Relaxed surfaces of Sc3S4 (I4/mmm)

Miller indices refer to the conventional cell with roughly a = 5.2 Å, c = 10.3 Å. A slab's termination, or an adsorbate's site, needn't be the most stable one. Unless it was free, the lattice is the bulk crystal's, which may come from another functional.

A (100) slab (16 S and 12 Sc atoms), relaxed in r2SCAN:
28
Lattice="5.1831 0 0 0 10.2567 0 0 0 22.6746" pbc="T T F"
S 0 5.128 7.097
S 0 0 7.429
S 2.592 2.628 7.39
S 2.592 7.629 7.39
Sc 0 2.488 7.571
Sc 0 7.769 7.571
Sc 2.592 5.128 7.659
Sc 0 0 9.987
S 2.592 0 10.049
Sc 2.592 2.532 10.032
S 0 2.578 10.041
S 0 7.679 10.041
Sc 2.592 7.724 10.032
S 2.592 5.128 10.073
S 0 0 12.601
Sc 0 2.596 12.642
S 2.592 2.55 12.634
S 0 5.128 12.626
Sc 0 7.661 12.642
S 2.592 7.706 12.634
Sc 2.592 5.128 12.688
Sc 0 0 15.016
Sc 2.592 2.64 15.103
Sc 2.592 7.616 15.103
S 2.592 5.128 15.246
S 0 2.5 15.285
S 0 7.756 15.285
S 2.592 0 15.577

A (100) slab with O added as an adsorbate (1 O, 32 S and 24 Sc atoms), relaxed in r2SCAN with the first 28 atoms held:
57
Lattice="-10.3662 0 0 -5.1831 -10.2567 0 0 0 22.6746" pbc="T T F"
S -10.366 -5.128 5.847
S -5.183 -5.128 5.847
S -12.958 -7.629 6.14
S -7.775 -7.629 6.14
S -7.775 -2.628 6.14
S -2.592 -2.628 6.14
S -5.183 0 6.179
S 0 0 6.179
Sc -10.366 -7.769 6.321
Sc -5.183 -7.769 6.321
Sc -10.366 -2.488 6.321
Sc -5.183 -2.488 6.321
Sc -7.775 -5.128 6.409
Sc -2.592 -5.128 6.409
Sc -5.183 0 8.737
Sc 0 0 8.737
Sc -12.958 -7.724 8.782
S -10.366 -7.679 8.791
Sc -7.775 -7.724 8.782
S -5.183 -7.679 8.791
S -7.775 -5.128 8.823
S -2.592 -5.128 8.823
S -10.366 -2.578 8.791
S -5.183 -2.578 8.791
Sc -7.775 -2.532 8.782
Sc -2.592 -2.532 8.782
S -7.775 0 8.799
S -2.592 0 8.799
S -12.958 -7.668 11.382
Sc -10.407 -7.669 11.415
S -7.775 -7.698 11.396
Sc -5.142 -7.669 11.415
S -10.366 -5.13 11.362
S -5.183 -5.13 11.362
Sc -10.366 -2.587 11.386
S -7.775 -2.573 11.388
Sc -5.183 -2.587 11.386
S -2.592 -2.569 11.379
S -10.359 -0.002 11.359
S -5.19 -0.002 11.359
Sc -7.775 -5.138 11.458
Sc -12.958 -5.159 11.561
Sc -15.502 -10.246 13.814
Sc -10.414 -10.246 13.814
Sc -7.775 -7.638 13.901
Sc -7.775 -2.629 13.885
Sc -2.592 -2.579 13.883
S -10.312 -7.775 13.988
S -5.238 -7.775 13.988
S -7.775 -5.135 13.977
S -2.592 -4.968 14.011
S -10.363 -2.49 13.997
S -5.187 -2.49 13.997
S -7.775 -10.249 14.345
S -7.775 -0.12 14.336
Sc -12.959 -7.542 14.768
O -12.96 -7.592 16.452

A (100) slab (32 S and 24 Sc atoms), relaxed in r2SCAN with the first 28 atoms held:
56
Lattice="-10.3662 0 0 -5.1831 -10.2567 0 0 0 22.6746" pbc="T T F"
S -10.366 -5.128 5.847
S -5.183 -5.128 5.847
S -12.958 -7.629 6.14
S -7.775 -7.629 6.14
S -7.775 -2.628 6.14
S -2.592 -2.628 6.14
S -5.183 0 6.179
S 0 0 6.179
Sc -10.366 -7.769 6.321
Sc -5.183 -7.769 6.321
Sc -10.366 -2.488 6.321
Sc -5.183 -2.488 6.321
Sc -7.775 -5.128 6.409
Sc -2.592 -5.128 6.409
Sc -5.183 0 8.737
Sc 0 0 8.737
Sc -12.958 -7.724 8.782
S -10.366 -7.679 8.791
Sc -7.775 -7.724 8.782
S -5.183 -7.679 8.791
S -7.775 -5.128 8.823
S -2.592 -5.128 8.823
S -10.366 -2.578 8.791
S -5.183 -2.578 8.791
Sc -7.775 -2.532 8.782
Sc -2.592 -2.532 8.782
S -7.775 0 8.799
S -2.592 0 8.799
S -12.958 -7.706 11.378
Sc -10.364 -7.66 11.387
S -7.775 -7.706 11.38
Sc -5.185 -7.66 11.387
S -10.366 -5.131 11.373
Sc -7.775 -5.13 11.435
S -5.183 -5.131 11.373
Sc -2.592 -5.13 11.436
Sc -10.366 -2.601 11.386
S -7.775 -2.554 11.38
Sc -5.183 -2.601 11.386
S -2.592 -2.554 11.381
S -5.183 -0.001 11.351
S 0 -0.001 11.351
Sc -12.959 -7.621 13.848
Sc -7.775 -7.621 13.845
Sc -7.775 -2.639 13.845
Sc -2.592 -2.639 13.845
Sc -5.183 -0.003 13.766
Sc 0 -0.003 13.766
S -10.366 -7.764 14.04
S -5.184 -7.764 14.039
S -12.958 -5.132 13.993
S -7.775 -5.131 13.989
S -10.366 -2.5 14.036
S -5.184 -2.5 14.036
S -7.775 0 14.326
S -2.592 -0.005 14.324

A (001) slab (12 S and 9 Sc atoms), relaxed in r2SCAN with the first 7 atoms held:
21
Lattice="5.1831 0 0 0 5.1831 0 0 0 27.721" pbc="T T F"
S 0 0 12.579
Sc 2.592 0 12.579
Sc 0 2.592 12.579
S 2.592 2.592 12.578
S 2.592 0 15.143
S 0 2.592 15.143
Sc 2.592 2.592 15.143
S 2.592 2.592 7.055
S 0 0 7.316
Sc 2.592 0 7.608
Sc 0 2.592 7.608
Sc 0 0 9.993
S 2.592 0 10.021
S 0 2.592 10.021
S 2.592 2.592 17.666
S 0 0 17.759
Sc 2.592 0 17.765
Sc 0 2.592 17.765
S 2.592 0 20.232
S 0 2.592 20.232
Sc 0 0 20.253

A (301) slab (48 S and 36 Sc atoms), relaxed in r2SCAN:
84
Lattice="10.3662 0 0 -2.5915 15.6017 0 0 0 25.1222" pbc="T T F"
S 0.001 0.675 7.316
S 2.69 3.129 7.746
S 7.676 3.13 7.743
Sc 0 2.952 7.885
S 0 5.644 7.885
S 5.183 5.762 7.937
Sc 5.184 3.346 8.097
Sc 2.531 5.561 8.481
Sc 7.835 5.563 8.479
S 2.588 8.049 8.681
S 7.779 8.053 8.679
Sc 0 8.135 8.883
Sc 5.184 8.188 8.904
S 0.008 10.57 9.193
S 5.175 10.599 9.205
S 7.775 13.068 9.559
Sc -2.588 15.579 9.634
S 2.592 13.07 9.652
S 0.089 15.568 9.74
S 5.094 15.576 9.739
Sc 0.003 12.976 9.76
Sc 5.181 12.998 9.771
S 0.001 2.497 10.324
Sc 2.607 2.515 10.335
Sc 7.76 2.519 10.333
Sc 2.589 15.446 10.324
S 5.183 2.452 10.389
S 2.592 5.057 10.835
S 7.774 5.058 10.832
S -0.001 7.581 11.287
Sc 2.59 7.628 11.292
S 5.184 7.59 11.293
Sc 7.776 7.63 11.289
Sc -0.001 10.123 11.711
Sc 5.184 10.133 11.724
S 2.592 10.112 11.802
S 7.775 10.123 11.789
Sc 7.776 12.625 12.116
Sc 2.59 12.59 12.234
S 0 12.657 12.221
S 5.183 12.666 12.229
S 7.777 15.204 12.394
S 2.589 15.138 12.729
S 2.591 2.084 12.901
S 7.775 2.075 12.893
Sc 0.001 2.151 12.888
Sc 5.181 2.116 13.006
S 0 4.629 13.321
S 5.183 4.617 13.333
Sc 2.592 4.618 13.411
Sc 7.774 4.608 13.398
Sc 0.001 7.113 13.83
Sc 5.181 7.111 13.833
S 2.592 7.159 13.835
S 7.774 7.15 13.829
S -0.001 9.684 14.287
S 5.184 9.682 14.29
S 7.775 12.289 14.733
Sc -0.016 12.226 14.787
S 2.591 12.244 14.798
Sc 5.198 12.222 14.79
Sc 7.777 14.897 14.798
Sc 7.777 1.743 15.351
Sc 2.589 1.765 15.362
S -0.089 14.775 15.382
S 5.273 14.766 15.383
S -0.001 1.671 15.47
Sc 2.588 14.764 15.488
S 5.183 1.673 15.563
S 7.783 4.141 15.917
S 2.583 4.17 15.929
Sc 2.592 6.606 16.239
Sc 7.774 6.553 16.218
S 0.003 6.692 16.441
S 5.179 6.688 16.443
Sc 0.061 9.18 16.641
Sc 5.122 9.178 16.643
Sc 7.774 11.395 17.025
S 7.774 8.979 17.185
S 2.591 9.097 17.237
Sc 2.592 11.788 17.237
S -0.099 11.612 17.376
S 5.282 11.611 17.38
S 2.591 14.066 17.806

A (105) slab (48 S and 36 Sc atoms), relaxed in r2SCAN:
84
Lattice="10.3662 0 0 -2.5915 13.9356 0 0 0 26.3443" pbc="T T F"
S 0.003 2.236 7.474
S 2.6 8.054 7.835
S 7.767 8.072 7.826
Sc 5.177 7.94 8.206
Sc 0.007 7.993 8.189
S 7.642 0.078 8.346
Sc 0 0.031 8.394
S 2.721 0.063 8.352
S 5.184 5.517 8.534
S -0.001 5.624 8.568
Sc 2.591 13.596 8.554
Sc 2.585 5.779 9.05
Sc 7.782 5.797 9.052
S 7.773 11.572 9.347
S 2.595 11.406 9.395
Sc 0.001 3.297 9.623
S 2.629 3.35 9.809
S 7.738 3.365 9.807
Sc 5.182 3.468 10.04
Sc 7.773 9.231 10.186
S -0.004 9.101 10.309
Sc 2.593 9.072 10.274
S 5.187 9.095 10.296
S 0 0.917 10.732
Sc 2.619 0.926 10.725
S 5.183 0.92 10.715
Sc 7.747 0.929 10.723
S 2.6 6.684 11.287
S 7.766 6.726 11.265
Sc 2.593 12.38 11.737
Sc 7.774 12.444 11.706
S 5.183 12.474 11.738
S 0 12.461 11.75
S 0 4.293 12.18
Sc 2.528 4.259 12.247
Sc 7.84 4.273 12.24
S 5.183 4.325 12.268
S 7.775 10.051 12.649
Sc 0.001 10.034 12.689
S 2.591 10.031 12.689
Sc 5.182 10.048 12.68
S 2.601 1.878 13.176
S 7.765 1.896 13.168
S 0 7.659 13.695
Sc 2.593 7.662 13.664
S 5.183 7.679 13.656
Sc 7.773 7.676 13.655
Sc -0.065 13.437 14.104
S 2.591 13.385 14.076
Sc 5.246 13.451 14.097
S 7.774 13.417 14.164
S 2.592 5.236 14.606
S 7.774 5.249 14.594
Sc 0.001 5.266 14.638
Sc 5.182 5.33 14.607
S 0.009 10.984 15.079
S 5.175 11.027 15.058
Sc 2.619 2.846 15.621
Sc 7.748 2.848 15.619
S 0 2.857 15.612
S 5.183 2.854 15.629
S 2.588 8.615 16.048
S 7.778 8.609 16.035
Sc 5.181 8.639 16.07
Sc 0.001 8.479 16.158
Sc 5.184 0.307 16.304
S 2.628 0.409 16.537
S 7.737 0.425 16.536
Sc -0.001 0.478 16.721
S 5.179 6.304 16.949
S 0.002 6.138 16.998
Sc -0.007 11.913 17.292
Sc 5.19 11.932 17.294
Sc 5.183 4.114 17.79
S 7.776 12.086 17.776
S 2.59 12.193 17.81
Sc 0 3.743 17.95
S 2.724 3.697 17.998
S 7.645 3.711 17.993
Sc 2.598 9.77 18.138
Sc 7.767 9.718 18.155
S 0.008 9.638 18.518
S 5.174 9.656 18.51
S -0.003 1.539 18.87

A (301) slab (24 S and 18 Sc atoms), relaxed in r2SCAN with the first 17 atoms held:
42
Lattice="5.1831 0 0 -2.5915 15.6017 0 0 0 24.6963" pbc="T T F"
S 0 2.529 10.431
Sc 2.592 2.529 10.431
S 2.592 5.057 10.857
S 0 7.585 11.283
Sc 2.592 7.586 11.283
Sc 0 10.114 11.709
S 2.592 10.114 11.709
S 0 12.643 12.135
Sc 2.592 12.643 12.135
S 2.592 15.171 12.561
Sc 0 2.098 12.987
S 2.592 2.098 12.987
S 0 4.627 13.413
Sc 2.592 4.627 13.413
Sc 0 7.155 13.839
S 2.592 7.155 13.839
S 0 9.684 14.265
S 0 0.692 7.373
S 2.592 3.132 7.865
S 0 5.665 7.914
Sc 0 2.965 7.958
Sc 2.592 5.533 8.473
S 2.592 8.026 8.685
Sc 0 8.125 8.867
S 0 10.562 9.174
S 2.592 13.085 9.572
Sc 0 0.004 9.664
Sc 0 12.996 9.689
S 0 15.571 9.927
Sc 0 12.209 14.76
S 2.592 12.275 14.755
Sc 2.592 14.86 14.925
Sc 2.592 1.775 15.426
S 0 14.764 15.457
S 0 1.635 15.594
S 2.592 4.162 15.961
Sc 2.592 6.592 16.24
S 0 6.69 16.444
Sc 0 9.192 16.636
Sc 2.592 11.438 17.069
S 2.592 9.014 17.189
S 0 11.651 17.386

A (105) slab (24 S and 18 Sc atoms), relaxed in r2SCAN with the first 17 atoms held:
42
Lattice="5.1831 0 0 -2.5915 13.9356 0 0 0 25.8676" pbc="T T F"
S 0 0.944 10.788
Sc 2.592 0.944 10.788
S 2.592 6.707 11.265
S 0 12.47 11.741
Sc 2.592 12.47 11.742
S 0 4.297 12.218
Sc 2.592 4.297 12.218
Sc 0 10.06 12.695
S 2.592 10.06 12.695
S 2.592 1.887 13.172
S 0 7.65 13.649
Sc 2.592 7.65 13.649
Sc 0 13.413 14.126
S 2.592 13.413 14.126
Sc 0 5.241 14.603
S 2.592 5.241 14.603
S 0 11.004 15.08
S 0 2.247 7.489
S 2.592 8.113 7.851
Sc 0 8.023 8.194
Sc 0 0.037 8.44
S 0 13.895 8.534
S 0 5.654 8.559
Sc 2.592 5.811 9.028
S 2.592 11.551 9.413
Sc 0 3.306 9.591
S 2.592 3.39 9.833
Sc 2.592 9.258 10.218
S 0 9.122 10.312
Sc 2.592 2.821 15.611
S 0 2.831 15.721
S 2.592 8.605 16.032
Sc 0 8.612 16.071
Sc 0 0.301 16.361
S 2.592 0.419 16.58
S 0 6.243 16.977
Sc 0 11.914 17.309
Sc 0 4.094 17.853
S 2.592 12.187 17.854
S 2.592 3.658 18.118
Sc 2.592 9.751 18.131
S 0 9.64 18.516
